Relaxed structures: In0.125Ga0.875As0.8125P0.1875/AlP on GaAs(001)

Each layer is strained to the substrate's lattice, and an alloy is one quasirandom cell.

A superlattice of the two layers (Al24As19Ga20In4P29), relaxed in r2SCAN:
96
Lattice="7.9917 0 0 0 7.9917 0 0 0 32.8239" pbc="T T T"
Ga 0.02 4.031 0.699
Ga 3.975 4.017 0.692
In 0.063 7.968 0.738
Ga 3.931 7.974 0.73
As 5.988 4.104 2.076
As 5.894 7.89 2.14
As 2.006 4.007 2.152
P 2.1 7.981 2.231
Ga 2.029 1.968 3.543
In 5.986 2.012 3.584
Ga 2.061 6.022 3.582
Ga 5.931 5.991 3.626
As 0.114 1.982 5.048
As 0.014 6.009 4.969
P 3.98 5.997 4.999
As 3.898 1.995 5.078
Ga 0.028 4.013 6.396
Ga 3.972 4.057 6.365
Ga 3.939 7.933 6.413
Ga 0.062 7.973 6.444
As 2.019 4.018 7.797
As 5.975 4.004 7.769
P 2.007 7.972 7.81
As 5.988 7.984 7.79
Ga 2.019 1.965 9.151
Ga 5.967 2.002 9.196
Ga 2.012 6.031 9.159
Ga 5.974 5.99 9.205
As 0.024 5.93 10.532
As 3.976 1.978 10.636
As 0.013 2.068 10.554
As 3.963 6.015 10.615
Ga 0.035 4.021 12.017
Ga 3.967 4.01 12.011
In 0.062 7.976 12.094
Ga 3.935 7.978 12.081
As 5.99 4.098 13.377
As 2.01 4 13.483
As 5.892 7.893 13.495
P 2.104 7.984 13.58
Ga 2.032 1.971 14.889
In 5.983 2.031 14.92
Ga 2.066 6.015 14.922
Ga 5.931 5.969 14.95
As 0.01 5.993 16.294
P 3.99 5.975 16.337
As 0.112 1.993 16.389
As 3.901 2.009 16.433
Al 0.029 4.016 17.742
Al 3.973 4.053 17.745
Al 3.984 7.928 17.721
Al 0.018 7.965 17.745
P 5.997 4.006 19.027
P 5.99 7.977 19.03
P 2 4.024 19.084
P 2.007 7.959 19.069
Al 5.989 1.996 20.339
Al 2.005 1.993 20.353
Al 1.997 5.995 20.407
Al 5.997 5.991 20.365
P 4.001 1.996 21.671
P 7.989 1.996 21.658
P 4.007 5.992 21.692
P 7.982 5.993 21.693
Al 4 0.002 22.992
Al 7.987 0.005 22.987
Al 3.999 3.99 22.994
Al 7.988 3.988 22.989
P 1.994 0.001 24.298
P 5.996 0.002 24.303
P 1.995 3.993 24.303
P 5.995 3.992 24.307
Al 1.993 1.994 25.616
Al 5.995 1.994 25.615
Al 1.993 5.995 25.615
Al 5.996 5.996 25.614
P 3.997 1.989 26.917
P 7.987 1.996 26.933
P 3.996 6.002 26.923
P 7.988 5.995 26.938
Al 3.996 0.004 28.247
Al 3.999 3.991 28.213
Al 7.982 3.992 28.247
Al 7.986 0.003 28.254
P 2.015 3.985 29.52
P 1.996 0.012 29.561
P 5.989 0.005 29.578
P 5.97 3.991 29.554
Al 2.011 5.976 30.824
Al 2.008 2.019 30.87
Al 5.974 2.009 30.892
Al 5.969 5.984 30.872
P 0.02 5.907 32.095
P 3.981 1.993 32.225
P 0.005 2.092 32.157
P 3.962 6.002 32.183
